Mg2CuI6 (C2/m)

Mg2CuI6 was built from Mg2CdI6 (C2/m; itself a constructed crystal) by replacing Cd by Ca, then replacing Ca by Cu.

How was it computed?
Our DFT code relaxed the cell in r2SCAN+rVV10, with our DFT code's soft PAW datasets, plane waves to 500 eV, Gaussian smearing of 0.1 eV. That geometry also served for the hybrid HSE06 (our DFT code).

Computing times, on virtual CPUs of a shared AMD EPYC server
Method | k-points | One run
r2SCAN+rVV10 (our DFT code) | 7×4×7 | 85 s on 2 CPUs
HSE06 (our DFT code) | 7×4×7 | 74 s on 12 CPUs
One run is the wall time to compute the 9-atom cell from scratch, at fixed geometry with those k-points, plus any analysis of its bands, orbitals and charges, which differs between methods.

The formation energy's elemental references include the I2 molecule. HSE06 tends to make a metal's bands too wide and its moments too large, so a GGA is often nearer to measurement. The density of states is a broadened average over interpolated bands, and can be 20% or more from the value at the Fermi level itself.

Where are the atoms?
The crystal is monoclinic (C2/m). Its primitive cell in POSCAR format:
Mg2CuI6
1.0
0 4.0444 0
-2.1062 0 7.9233
9.086 -2.0222 0.1812
Mg Cu I
2 1 6
Direct
0.3324 0.6726 0.6648
0.6676 0.3274 0.3352
0 0 0
0.1634 0.077 0.3268
0.8366 0.923 0.6732
0.1668 0.5808 0.3336
0.8332 0.4192 0.6664
0.4981 0.7656 0.9961
0.5019 0.2344 0.0039

What is known of its stability?
At 0 K, r2SCAN+rVV10 finds a vibration that is very soft or unstable.

What does the calculation predict?
Property | Method and value
Formation energy (eV/atom) | r2SCAN+rVV10 gives −1.091
Volume per atom (Å³) | r2SCAN+rVV10 gives 32.52
Density of states at E_F (states/eV per atom) | r2SCAN+rVV10 gives 0.72, HSE06 gives 0.57
Highest phonon at Γ (cm⁻¹) | r2SCAN+rVV10 gives 252

It has no band gap in r2SCAN+rVV10, and the states at the Fermi level are mainly I p and Cu d. It has none in HSE06 either. Local-orbital LDA in the program CP2K has no result, as its relaxation didn't settle in 14 steps.